Relaxed structures from a DFT study of Zn on Mo's site at the 1/2⟨111⟩ edge dislocation in Mo (Im-3m)

They can include metastable forms and reference structures, such as a clean host or a free molecule. Learned potentials proposed many of the starting structures, and made any amorphous part.

The defect in the dipole's cell (Mo608Zn), relaxed in PBEsol with the first 427 atoms held:
609
Lattice="39.4671 0 0 0.48 30.9928 -2.5555 0 0 7.6665" pbc="T T T"
Mo 0.737 15.525 -1.279
Mo 3.352 15.666 -1.283
Mo 16.553 15.688 -1.271
Mo 5.978 15.79 -1.285
Mo 13.926 15.808 -1.269
Mo 8.623 15.868 -1.281
Mo 11.278 15.875 -1.274
Mo 29.684 19.533 -1.282
Mo 27.104 19.623 -1.289
Mo 32.266 19.604 -1.273
Mo 24.531 19.795 -1.278
Mo 34.839 19.768 -1.281
Mo 37.435 19.928 -1.289
Mo 21.933 19.953 -1.27
Mo 0.596 20.058 -1.292
Mo 19.305 20.083 -1.265
Mo 3.249 20.169 -1.292
Mo 16.651 20.191 -1.264
Mo 5.921 20.255 -1.288
Mo 8.605 20.305 -1.281
Mo 11.294 20.31 -1.274
Mo 13.979 20.27 -1.267
Mo 27.971 24.166 -1.327
Mo 25.057 24.304 -1.307
Mo 22.265 24.427 -1.293
Mo 37.087 24.398 -1.264
Mo 19.516 24.539 -1.283
Mo 39.84 24.508 -1.276
Mo 3.116 24.606 -1.279
Mo 16.776 24.633 -1.279
Mo 5.853 24.684 -1.278
Mo 8.585 24.732 -1.278
Mo 11.314 24.739 -1.277
Mo 14.043 24.704 -1.277
Mo 28.253 28.445 -1.284
Mo 31.094 28.434 -1.273
Mo 33.944 28.545 -1.273
Mo 25.401 28.574 -1.285
Mo 22.545 28.731 -1.287
Mo 36.798 28.696 -1.271
Mo 39.632 28.833 -1.274
Mo 19.711 28.874 -1.284
Mo 2.982 28.958 -1.275
Mo 16.897 29.002 -1.282
Mo 5.782 29.067 -1.276
Mo 8.563 29.141 -1.276
Mo 14.105 29.103 -1.283
Mo 11.332 29.156 -1.281
Mo 31.349 24.154 -1.236
Mo 34.287 24.279 -1.249
Mo 7.921 9.15 -0.061
Mo 0.536 0.027 -0.001
Mo 17.433 0.123 -0.001
Mo 3.369 0.162 -0.002
Mo 6.193 0.287 -0.003
Mo 14.602 0.259 -0.001
Mo 8.998 0.365 -0.001
Mo 11.792 0.355 -0.001
Mo 37.024 4.211 -0.005
Mo 0.342 4.321 -0.009
Mo 3.151 4.448 -0.015
Mo 6.005 4.602 -0.018
Mo 14.806 4.567 0.015
Mo 11.882 4.737 0
Mo 8.942 4.756 -0.001
Mo 36.887 8.604 0.007
Mo 39.581 8.703 0.005
Mo 2.783 8.817 0
Mo 5.402 8.957 -0.021
Mo 10.372 9.237 0.008
Mo 36.768 13.08 0.011
Mo 39.395 13.207 0.009
Mo 2.541 13.349 0.006
Mo 5.145 13.5 0.004
Mo 7.76 13.626 0.002
Mo 13.021 13.609 -0.001
Mo 10.391 13.67 0
Mo 34.056 17.456 -0.006
Mo 36.662 17.604 -0.008
Mo 39.271 17.75 -0.011
Mo 2.426 17.883 -0.013
Mo 18.353 17.864 0.012
Mo 5.066 17.995 -0.012
Mo 15.719 17.981 0.014
Mo 7.724 18.072 -0.007
Mo 10.396 18.096 0.002
Mo 13.065 18.064 0.01
Mo 28.889 21.777 -0.039
Mo 31.322 21.8 0.047
Mo 26.404 21.953 -0.046
Mo 33.816 21.99 0.031
Mo 23.836 22.123 -0.01
Mo 36.407 22.143 0.001
Mo 21.19 22.253 0.002
Mo 39.064 22.264 -0.007
Mo 2.286 22.367 -0.008
Mo 15.813 22.448 0.007
Mo 18.508 22.36 0.006
Mo 4.986 22.452 -0.007
Mo 7.693 22.509 -0.004
Mo 10.401 22.529 0.001
Mo 13.109 22.507 0.004
Mo 30.154 26.221 -0.002
Mo 27.205 26.314 -0.014
Mo 33.105 26.345 0.016
Mo 24.314 26.489 -0.017
Mo 35.979 26.508 0.014
Mo 21.483 26.634 -0.013
Mo 38.8 26.642 0.008
Mo 2.124 26.756 0.004
Mo 18.688 26.756 -0.007
Mo 4.898 26.854 0.002
Mo 7.657 26.924 0.001
Mo 10.407 26.95 0
Mo 13.156 26.926 -0.003
Mo 15.914 26.857 -0.004
Mo 32.944 30.681 0
Mo 35.763 30.797 -0.001
Mo 38.594 30.931 -0.001
Mo 12.836 9.119 0.058
Mo 4.847 6.682 1.25
Mo 7.726 6.818 1.226
Mo 26.007 24.257 1.242
Mo 36.157 2.006 1.274
Mo 38.969 2.127 1.272
Mo 2.33 2.26 1.269
Mo 5.179 2.408 1.269
Mo 8.033 2.543 1.271
Mo 13.721 2.477 1.281
Mo 10.875 2.571 1.279
Mo 36.044 6.367 1.277
Mo 38.785 6.46 1.275
Mo 2.066 6.567 1.267
Mo 14.068 6.742 1.31
Mo 11.056 6.852 1.3
Mo 35.934 10.801 1.29
Mo 38.594 10.906 1.29
Mo 1.764 11.03 1.288
Mo 4.369 11.178 1.281
Mo 6.945 11.353 1.271
Mo 12.107 11.42 1.286
Mo 9.524 11.462 1.274
Mo 35.846 15.293 1.283
Mo 38.463 15.43 1.279
Mo 1.608 15.573 1.275
Mo 4.225 15.71 1.271
Mo 6.857 15.822 1.271
Mo 14.804 15.772 1.287
Mo 9.509 15.879 1.276
Mo 12.163 15.86 1.284
Mo 30.546 19.54 1.279
Mo 27.963 19.579 1.267
Mo 25.39 19.734 1.272
Mo 33.125 19.651 1.282
Mo 35.701 19.825 1.271
Mo 22.803 19.905 1.283
Mo 20.184 20.042 1.288
Mo 38.308 19.973 1.265
Mo 1.477 20.097 1.264
Mo 4.138 20.201 1.263
Mo 14.872 20.248 1.29
Mo 17.538 20.157 1.291
Mo 6.814 20.276 1.27
Mo 9.502 20.311 1.276
Mo 12.19 20.302 1.284
Mo 29.027 24.149 1.255
Mo 32.351 24.185 1.327
Mo 35.228 24.321 1.302
Mo 23.188 24.387 1.257
Mo 38.007 24.436 1.286
Mo 1.288 24.542 1.279
Mo 20.43 24.503 1.27
Mo 4.029 24.635 1.277
Mo 17.689 24.604 1.276
Mo 6.765 24.704 1.276
Mo 9.495 24.739 1.278
Mo 12.223 24.732 1.278
Mo 14.953 24.684 1.278
Mo 29.2 28.429 1.274
Mo 26.354 28.522 1.272
Mo 32.042 28.46 1.282
Mo 34.896 28.595 1.284
Mo 23.495 28.68 1.269
Mo 37.745 28.743 1.284
Mo 20.653 28.828 1.27
Mo 1.106 28.876 1.282
Mo 3.917 28.997 1.28
Mo 17.833 28.961 1.272
Mo 6.712 29.097 1.28
Mo 12.255 29.145 1.275
Mo 15.033 29.074 1.272
Mo 9.486 29.154 1.278
Mo 37.95 4.246 2.55
Mo 1.275 4.361 2.545
Mo 4.096 4.495 2.539
Mo 6.971 4.659 2.537
Mo 6.254 9.014 2.521
Mo 8.748 9.203 2.507
Mo 34.926 17.504 2.549
Mo 37.531 17.654 2.547
Mo 0.676 17.796 2.544
Mo 3.303 17.923 2.542
Mo 5.95 18.025 2.544
Mo 29.695 21.763 2.547
Mo 27.233 21.879 2.495
Mo 24.703 22.072 2.538
Mo 0.491 22.3 2.548
Mo 3.185 22.398 2.547
Mo 5.887 22.475 2.549
Mo 25.269 26.432 2.539
Mo 22.421 26.589 2.541
Mo 19.617 26.718 2.547
Mo 1.48 0.072 2.554
Mo 4.312 0.206 2.554
Mo 15.544 0.216 2.554
Mo 7.13 0.321 2.553
Mo 12.727 0.331 2.556
Mo 9.93 0.373 2.554
Mo 35.176 4.148 2.552
Mo 12.871 4.684 2.567
Mo 9.923 4.78 2.555
Mo 37.787 8.635 2.562
Mo 1.008 8.739 2.56
Mo 3.665 8.86 2.552
Mo 13.665 9.045 2.599
Mo 11.18 9.222 2.593
Mo 37.646 13.12 2.566
Mo 0.801 13.253 2.564
Mo 3.409 13.399 2.561
Mo 6.015 13.547 2.559
Mo 13.892 13.569 2.553
Mo 8.635 13.652 2.557
Mo 11.269 13.661 2.556
Mo 32.312 17.377 2.552
Mo 19.227 17.82 2.566
Mo 16.6 17.945 2.569
Mo 13.952 18.041 2.567
Mo 8.614 18.086 2.55
Mo 11.287 18.092 2.56
Mo 32.148 21.854 2.614
Mo 34.668 22.046 2.574
Mo 22.076 22.214 2.556
Mo 37.289 22.186 2.553
Mo 19.405 22.326 2.561
Mo 16.712 22.421 2.562
Mo 8.596 22.52 2.553
Mo 11.304 22.526 2.557
Mo 14.012 22.491 2.56
Mo 31.135 26.246 2.554
Mo 28.195 26.261 2.554
Mo 34.071 26.401 2.572
Mo 36.924 26.555 2.568
Mo 39.732 26.682 2.562
Mo 3.05 26.791 2.558
Mo 16.837 26.826 2.55
Mo 5.819 26.882 2.557
Mo 8.574 26.938 2.556
Mo 11.323 26.948 2.554
Mo 14.074 26.907 2.552
Mo 33.881 30.716 2.556
Mo 36.706 30.841 2.555
Mo 39.539 30.976 2.555
Mo 34.292 1.935 3.829
Mo 37.092 2.045 3.829
Mo 0.443 2.17 3.827
Mo 3.277 2.308 3.824
Mo 14.674 2.425 3.839
Mo 6.132 2.458 3.825
Mo 8.98 2.568 3.826
Mo 11.822 2.555 3.837
Mo 36.957 6.397 3.832
Mo 0.233 6.494 3.828
Mo 2.987 6.605 3.816
Mo 5.788 6.724 3.801
Mo 8.73 6.847 3.791
Mo 36.823 10.834 3.845
Mo 39.476 10.945 3.845
Mo 2.636 11.076 3.842
Mo 5.231 11.236 3.833
Mo 7.805 11.399 3.826
Mo 12.967 11.376 3.841
Mo 10.387 11.468 3.835
Mo 34.094 15.213 3.839
Mo 36.719 15.337 3.837
Mo 39.334 15.478 3.833
Mo 2.48 15.62 3.828
Mo 15.679 15.732 3.841
Mo 5.101 15.752 3.825
Mo 7.739 15.848 3.828
Mo 13.045 15.837 3.841
Mo 10.394 15.881 3.835
Mo 28.822 19.548 3.825
Mo 31.406 19.565 3.838
Mo 26.245 19.673 3.825
Mo 33.982 19.707 3.835
Mo 23.668 19.852 3.836
Mo 36.566 19.879 3.825
Mo 21.06 19.999 3.843
Mo 39.184 20.016 3.82
Mo 2.362 20.134 3.819
Mo 18.423 20.121 3.846
Mo 5.028 20.23 3.821
Mo 15.762 20.221 3.846
Mo 7.709 20.293 3.827
Mo 10.398 20.313 3.834
Mo 13.085 20.288 3.841
Mo 30.25 24.149 3.846
Mo 26.979 24.205 3.786
Mo 24.119 24.346 3.808
Mo 21.346 24.466 3.824
Mo 38.925 24.473 3.838
Mo 2.202 24.575 3.833
Mo 18.602 24.572 3.83
Mo 4.942 24.661 3.832
Mo 7.675 24.72 3.832
Mo 10.405 24.741 3.833
Mo 13.133 24.72 3.833
Mo 15.864 24.66 3.832
Mo 30.148 28.426 3.835
Mo 27.305 28.478 3.828
Mo 32.991 28.498 3.837
Mo 24.448 28.627 3.825
Mo 35.848 28.646 3.84
Mo 21.598 28.781 3.825
Mo 38.689 28.789 3.839
Mo 2.045 28.918 3.836
Mo 18.771 28.919 3.827
Mo 4.851 29.034 3.835
Mo 15.964 29.04 3.828
Mo 7.638 29.122 3.835
Mo 13.179 29.128 3.829
Mo 10.409 29.159 3.832
Mo 12.106 6.833 3.881
Mo 33.33 24.232 3.87
Mo 36.161 24.359 3.853
Mo 2.425 0.117 5.11
Mo 5.254 0.248 5.109
Mo 16.488 0.17 5.109
Mo 8.065 0.348 5.109
Mo 13.663 0.298 5.111
Mo 10.86 0.369 5.109
Mo 36.099 4.179 5.106
Mo 38.878 4.283 5.103
Mo 2.211 4.403 5.099
Mo 5.047 4.546 5.093
Mo 13.843 4.626 5.127
Mo 7.948 4.712 5.099
Mo 10.895 4.772 5.108
Mo 38.685 8.668 5.117
Mo 1.898 8.776 5.114
Mo 4.54 8.907 5.101
Mo 7.095 9.082 5.061
Mo 9.574 9.234 5.087
Mo 35.888 13.042 5.121
Mo 38.521 13.163 5.121
Mo 1.672 13.3 5.119
Mo 4.277 13.45 5.115
Mo 14.762 13.523 5.107
Mo 6.886 13.59 5.114
Mo 12.146 13.64 5.111
Mo 9.513 13.667 5.112
Mo 33.185 17.413 5.106
Mo 35.794 17.554 5.105
Mo 38.4 17.703 5.101
Mo 1.55 17.84 5.099
Mo 17.478 17.906 5.124
Mo 4.184 17.96 5.098
Mo 14.837 18.013 5.123
Mo 6.836 18.051 5.101
Mo 9.504 18.094 5.109
Mo 12.177 18.081 5.118
Mo 28.059 21.819 5.053
Mo 30.495 21.768 5.135
Mo 25.558 22.018 5.081
Mo 35.532 22.096 5.119
Mo 22.958 22.17 5.108
Mo 38.174 22.226 5.106
Mo 1.388 22.334 5.103
Mo 20.299 22.291 5.116
Mo 4.085 22.426 5.103
Mo 17.611 22.392 5.118
Mo 6.79 22.494 5.105
Mo 9.499 22.527 5.11
Mo 12.207 22.519 5.113
Mo 14.913 22.471 5.117
Mo 29.181 26.228 5.112
Mo 32.129 26.291 5.121
Mo 26.233 26.372 5.093
Mo 23.365 26.541 5.095
Mo 35.029 26.457 5.126
Mo 37.864 26.6 5.121
Mo 1.196 26.72 5.116
Mo 20.548 26.677 5.101
Mo 3.974 26.824 5.113
Mo 17.761 26.792 5.105
Mo 6.739 26.905 5.112
Mo 9.491 26.947 5.111
Mo 12.239 26.94 5.108
Mo 14.993 26.884 5.107
Mo 32.009 30.654 5.112
Mo 34.821 30.755 5.111
Mo 37.65 30.886 5.111
Mo 12.011 9.179 5.168
Mo 32.975 21.922 5.159
Mo 6.746 6.771 6.35
Mo 35.223 1.969 6.385
Mo 38.03 2.085 6.383
Mo 1.385 2.214 6.382
Mo 4.227 2.357 6.38
Mo 15.628 2.372 6.396
Mo 7.084 2.505 6.384
Mo 12.77 2.521 6.391
Mo 9.927 2.575 6.386
Mo 37.871 6.428 6.387
Mo 1.149 6.53 6.381
Mo 3.913 6.644 6.367
Mo 13.098 6.794 6.433
Mo 9.837 6.851 6.375
Mo 37.71 10.868 6.401
Mo 0.888 10.987 6.401
Mo 3.505 11.125 6.396
Mo 6.089 11.297 6.385
Mo 13.826 11.325 6.396
Mo 8.665 11.438 6.381
Mo 11.248 11.452 6.396
Mo 34.971 15.251 6.394
Mo 37.592 15.383 6.391
Mo 19.166 15.547 -1.275
Mo 26.004 4.094 0.007
Mo 28.741 4.063 -0.001
Mo 31.499 4.063 -0.001
Mo 34.253 4.121 -0.004
Mo 23.239 4.176 0.005
Mo 20.463 4.284 0.007
Mo 17.657 4.411 0.012
Mo 26.074 8.507 0.021
Mo 28.762 8.475 0.011
Mo 31.473 8.481 0.001
Mo 34.184 8.527 0.007
Mo 23.387 8.579 -0.045
Mo 20.672 8.673 -0.004
Mo 18 8.785 -0.006
Mo 15.367 8.926 0.017
Mo 28.775 12.898 -0.008
Mo 31.457 12.915 0.005
Mo 26.123 12.956 -0.011
Mo 34.12 12.976 0.009
Mo 23.473 13.052 -0.016
Mo 20.847 13.176 -0.013
Mo 18.234 13.319 -0.009
Mo 15.631 13.473 -0.004
Mo 28.802 17.338 -0.002
Mo 31.436 17.349 -0.004
Mo 26.178 17.432 -0.001
Mo 23.574 17.575 0.003
Mo 20.968 17.729 0.007
Mo 30.146 30.626 -0.001
Mo 27.348 30.669 -0.003
Mo 24.532 30.782 0.001
Mo 21.698 30.926 -0.002
Mo 30.587 1.849 1.275
Mo 25.041 1.931 1.282
Mo 27.821 1.852 1.278
Mo 33.363 1.905 1.274
Mo 22.24 2.035 1.284
Mo 19.424 2.172 1.285
Mo 16.58 2.319 1.285
Mo 25.121 6.315 1.279
Mo 27.852 6.269 1.276
Mo 30.576 6.263 1.277
Mo 33.307 6.298 1.278
Mo 22.385 6.398 1.281
Mo 19.648 6.497 1.284
Mo 16.888 6.613 1.295
Mo 27.882 10.698 1.269
Mo 30.568 10.688 1.277
Mo 33.256 10.725 1.286
Mo 22.533 10.843 1.264
Mo 25.2 10.755 1.263
Mo 19.89 10.955 1.265
Mo 17.27 11.092 1.269
Mo 14.682 11.264 1.281
Mo 27.911 15.143 1.268
Mo 30.562 15.121 1.276
Mo 25.268 15.221 1.267
Mo 33.214 15.18 1.283
Mo 22.645 15.359 1.272
Mo 20.036 15.498 1.278
Mo 17.425 15.642 1.284
Mo 21.572 8.639 2.535
Mo 24.248 8.554 2.523
Mo 27.005 12.934 2.544
Mo 24.349 13.018 2.537
Mo 21.726 13.125 2.543
Mo 19.103 13.271 2.545
Mo 18.379 0.075 2.554
Mo 24.158 4.145 2.557
Mo 26.917 4.076 2.557
Mo 29.663 4.053 2.555
Mo 32.415 4.079 2.553
Mo 21.4 4.253 2.564
Mo 18.593 4.364 2.565
Mo 15.764 4.511 2.571
Mo 26.937 8.495 2.588
Mo 29.668 8.472 2.551
Mo 32.376 8.492 2.562
Mo 35.089 8.55 2.56
Mo 18.887 8.746 2.551
Mo 16.237 8.875 2.561
Mo 29.673 12.902 2.554
Mo 32.346 12.929 2.562
Mo 35.005 13.008 2.566
Mo 16.499 13.421 2.551
Mo 29.682 17.332 2.553
Mo 27.051 17.389 2.554
Mo 24.442 17.526 2.558
Mo 21.839 17.677 2.561
Mo 28.282 30.645 2.554
Mo 31.074 30.638 2.556
Mo 25.473 30.741 2.554
Mo 22.643 30.877 2.556
Mo 28.739 1.848 3.833
Mo 25.969 1.901 3.837
Mo 31.511 1.861 3.829
Mo 23.178 1.999 3.838
Mo 20.364 2.126 3.84
Mo 17.531 2.268 3.84
Mo 26.043 6.272 3.82
Mo 28.759 6.263 3.831
Mo 31.484 6.271 3.835
Mo 34.22 6.317 3.833
Mo 20.559 6.458 3.832
Mo 17.814 6.575 3.847
Mo 28.777 10.689 3.827
Mo 31.463 10.694 3.838
Mo 34.151 10.747 3.842
Mo 23.441 10.781 3.831
Mo 26.1 10.752 3.805
Mo 20.768 10.92 3.815
Mo 18.14 11.041 3.824
Mo 15.54 11.204 3.83
Mo 28.791 15.122 3.826
Mo 31.448 15.134 3.834
Mo 26.145 15.188 3.823
Mo 23.518 15.31 3.824
Mo 20.904 15.452 3.831
Mo 18.296 15.594 3.837
Mo 23.327 6.399 3.851
Mo 15.016 6.694 3.859
Mo 19.327 0.029 5.109
Mo 25.082 4.114 5.115
Mo 27.837 4.06 5.117
Mo 30.58 4.056 5.11
Mo 33.335 4.098 5.108
Mo 22.314 4.209 5.113
Mo 19.531 4.324 5.119
Mo 16.712 4.459 5.125
Zn 25.164 8.527 5.106
Mo 27.898 8.481 5.115
Mo 30.571 8.474 5.114
Mo 33.287 8.508 5.115
Mo 22.432 8.61 5.094
Mo 35.985 8.576 5.118
Mo 19.777 8.707 5.102
Mo 17.11 8.828 5.112
Mo 14.515 8.981 5.137
Mo 27.895 12.919 5.105
Mo 30.565 12.904 5.112
Mo 25.234 12.989 5.096
Mo 33.235 12.95 5.119
Mo 22.592 13.096 5.093
Mo 19.974 13.222 5.099
Mo 17.366 13.37 5.104
Mo 30.557 17.332 5.109
Mo 27.925 17.358 5.109
Mo 25.309 17.474 5.112
Mo 22.706 17.627 5.116
Mo 20.1 17.772 5.12
Mo 29.213 30.633 5.112
Mo 26.41 30.7 5.109
Mo 23.587 30.829 5.112
Mo 20.749 30.97 5.11
Mo 29.666 1.842 6.387
Mo 26.895 1.873 6.392
Mo 32.435 1.88 6.385
Mo 24.112 1.964 6.393
Mo 21.308 2.084 6.395
Mo 18.478 2.219 6.396
Mo 24.201 6.317 6.406
Mo 26.918 6.309 6.374
Mo 29.67 6.256 6.393
Mo 32.395 6.284 6.387
Mo 35.133 6.34 6.389
Mo 21.474 6.43 6.393
Mo 18.733 6.535 6.395
Mo 15.956 6.653 6.412
Mo 26.961 10.68 6.363
Mo 29.672 10.691 6.391
Mo 32.36 10.706 6.392
Mo 24.3 10.802 6.386
Mo 35.045 10.774 6.401
Mo 21.65 10.877 6.375
Mo 19.015 10.997 6.374
Mo 16.403 11.146 6.384
Mo 29.679 15.118 6.384
Mo 27.027 15.161 6.379
Mo 32.332 15.153 6.392
Mo 24.393 15.264 6.379
Mo 21.777 15.399 6.385

The defect in the perfect supercell (Mo215Zn), relaxed in PBEsol with the first 40 atoms held:
216
Lattice="21.6841 0 0 10.8421 19.9182 3.8332 0 0 7.6665" pbc="T T T"
Mo 13.553 0 0
Mo 14.456 0 2.556
Mo 14.456 8.853 2.556
Mo 9.035 13.279 2.556
Mo 11.746 13.279 2.556
Mo 14.456 13.279 2.556
Mo 17.167 13.279 2.556
Mo 13.553 2.213 3.833
Mo 13.553 6.639 3.833
Mo 13.553 11.066 3.833
Mo 21.684 15.492 3.833
Mo 24.395 15.492 3.833
Mo 27.105 15.492 3.833
Mo 12.649 0 5.111
Mo 12.649 8.853 5.111
Mo 9.939 13.279 5.111
Mo 12.649 13.279 5.111
Mo 15.36 13.279 5.111
Mo 18.07 13.279 5.111
Mo 23.491 17.705 5.111
Mo 26.202 17.705 5.111
Mo 11.746 11.066 6.389
Mo 14.456 11.066 6.389
Mo 19.877 15.492 6.389
Mo 22.588 15.492 6.389
Mo 25.298 15.492 6.389
Mo 28.009 15.492 6.389
Mo 13.553 8.853 7.667
Mo 10.842 13.279 7.667
Mo 13.553 13.279 7.667
Mo 16.263 13.279 7.667
Mo 24.395 17.705 7.667
Mo 12.649 11.066 8.944
Mo 15.36 11.066 8.944
Mo 20.781 15.492 8.944
Mo 23.491 15.492 8.944
Mo 26.202 15.492 8.944
Mo 28.912 15.492 8.944
Mo 22.588 17.705 10.222
Mo 25.298 17.705 10.222
Mo 5.422 0 0.006
Mo 8.129 0.002 0.001
Mo 10.841 0 0.001
Mo 16.264 0.001 0
Mo 18.977 0.002 0
Mo 1.797 2.186 1.297
Mo 4.491 2.246 1.264
Mo 7.228 2.207 1.285
Mo 9.935 2.216 1.277
Mo 12.651 2.212 1.279
Mo 15.359 2.213 1.278
Mo 18.074 2.215 1.276
Mo 20.781 2.215 1.28
Mo 7.229 6.642 1.284
Mo 9.936 6.637 1.277
Mo 12.651 6.641 1.279
Mo 15.359 6.64 1.278
Mo 20.782 6.638 1.279
Mo 23.483 6.662 1.293
Mo 22.614 4.426 2.518
Mo 0.904 0.001 2.557
Mo 3.62 0.001 2.562
Mo 6.314 0.01 2.556
Mo 9.034 -0.001 2.559
Mo 11.744 0.001 2.554
Mo 17.168 0 2.556
Mo 19.881 0.003 2.556
Mo 3.626 4.425 2.586
Mo 6.317 4.428 2.568
Mo 9.031 4.425 2.556
Mo 11.745 4.426 2.557
Mo 14.456 4.426 2.556
Mo 17.171 4.427 2.552
Mo 19.88 4.428 2.559
Mo 6.315 8.842 2.554
Mo 9.034 8.853 2.558
Mo 11.745 8.851 2.555
Mo 17.168 8.853 2.556
Mo 19.881 8.852 2.554
Mo 22.588 8.851 2.555
Mo 25.301 8.852 2.559
Mo 22.587 13.278 2.556
Mo 28.008 13.277 2.556
Mo 2.71 2.211 3.836
Mo 5.423 2.212 3.835
Mo 8.129 2.214 3.834
Mo 10.842 2.214 3.834
Mo 16.264 2.214 3.833
Mo 18.976 2.215 3.834
Mo 21.683 2.214 3.837
Mo 5.423 6.639 3.832
Mo 8.13 6.638 3.834
Mo 10.841 6.639 3.834
Mo 16.264 6.639 3.833
Mo 18.977 6.639 3.834
Mo 21.682 6.641 3.833
Mo 24.396 6.642 3.833
Mo 8.13 11.065 3.833
Mo 10.842 11.065 3.834
Mo 16.263 11.065 3.833
Mo 18.975 11.066 3.834
Mo 21.682 11.07 3.837
Mo 24.394 11.06 3.833
Mo 27.106 11.068 3.831
Mo 10.843 15.493 3.834
Mo 13.554 15.493 3.834
Mo 16.263 15.492 3.834
Mo 18.973 15.493 3.835
Mo 29.817 15.493 3.833
Mo 13.553 19.916 3.835
Mo 1.805 0.001 5.109
Mo 4.517 0.001 5.113
Mo 7.225 0.001 5.114
Mo 9.938 0 5.111
Mo 15.361 0.001 5.112
Mo 18.071 0 5.11
Mo 20.791 0.011 5.114
Mo 7.225 4.425 5.109
Mo 9.935 4.426 5.116
Mo 12.65 4.426 5.111
Mo 15.36 4.426 5.11
Mo 18.075 4.428 5.112
Mo 20.789 4.425 5.1
Mo 23.479 4.428 5.083
Mo 20.791 8.843 5.112
Mo 7.225 8.85 5.112
Mo 9.938 8.852 5.112
Mo 15.362 8.851 5.113
Mo 18.071 8.854 5.108
Mo 23.486 8.852 5.106
Mo 26.202 8.851 5.112
Mo 7.229 13.279 5.111
Mo 20.781 13.277 5.111
Mo 23.493 13.281 5.112
Mo 26.201 13.278 5.11
Mo 9.941 17.707 5.114
Mo 12.65 17.71 5.113
Mo 15.36 17.706 5.11
Mo 18.072 17.706 5.111
Mo 20.78 17.705 5.111
Mo 28.913 17.706 5.112
Mo 4.492 4.428 5.151
Mo 3.623 2.191 6.375
Mo 6.325 2.215 6.389
Mo 9.032 2.214 6.391
Mo 11.747 2.213 6.389
Mo 14.455 2.212 6.388
Mo 17.17 2.216 6.391
Mo 19.877 2.211 6.384
Mo 22.614 2.244 6.408
Mo 6.325 6.638 6.389
Mo 9.031 6.638 6.392
Mo 11.747 6.64 6.389
Mo 14.455 6.641 6.388
Mo 17.17 6.637 6.39
Mo 19.878 6.646 6.383
Mo 22.614 6.608 6.404
Mo 25.308 6.667 6.373
Mo 6.322 11.064 6.387
Mo 9.035 11.065 6.388
Mo 17.168 11.066 6.389
Mo 19.875 11.065 6.39
Mo 22.587 11.065 6.391
Mo 25.297 11.061 6.388
Mo 9.035 15.492 6.389
Mo 11.746 15.493 6.39
Mo 14.454 15.49 6.389
Mo 17.166 15.494 6.389
Mo -0.001 0 7.663
Zn 2.711 4.425 7.668
Mo 5.454 4.425 7.675
Mo 8.129 4.426 7.671
Mo 10.846 4.426 7.668
Mo 13.553 4.426 7.667
Mo 16.26 4.427 7.666
Mo 18.977 4.427 7.663
Mo 21.652 4.428 7.66
Mo 5.423 8.853 7.671
Mo 8.129 8.851 7.667
Mo 10.841 8.852 7.667
Mo 16.264 8.852 7.666
Mo 18.977 8.851 7.667
Mo 21.684 8.854 7.661
Mo 24.394 8.855 7.666
Mo 8.131 13.278 7.667
Mo 18.974 13.278 7.665
Mo 21.685 13.279 7.666
Mo 24.394 13.278 7.667
Mo 27.105 13.278 7.666
Mo 10.841 17.703 7.67
Mo 13.553 17.711 7.667
Mo 16.265 17.701 7.664
Mo 18.972 17.705 7.666
Mo 21.685 17.706 7.667
Mo 27.106 17.706 7.666
Mo 29.817 17.706 7.668
Mo 4.492 6.609 8.928
Mo 18.074 6.639 8.943
Mo 7.229 11.066 8.944
Mo 9.938 11.065 8.945
Mo 18.07 11.066 8.945
Mo 20.783 11.064 8.946
Mo 23.491 11.062 8.945
Mo 26.201 11.065 8.943
Mo 9.94 15.494 8.944
Mo 12.65 15.49 8.947
Mo 15.36 15.493 8.944
Mo 18.071 15.49 8.946
Mo 19.877 13.281 10.221
Mo 25.297 13.281 10.22
Mo 11.746 17.706 10.224
Mo 14.456 17.709 10.222
Mo 17.165 17.707 10.221
Mo 19.877 17.705 10.221
Mo 28.009 17.706 10.222
Mo 30.719 17.705 10.223
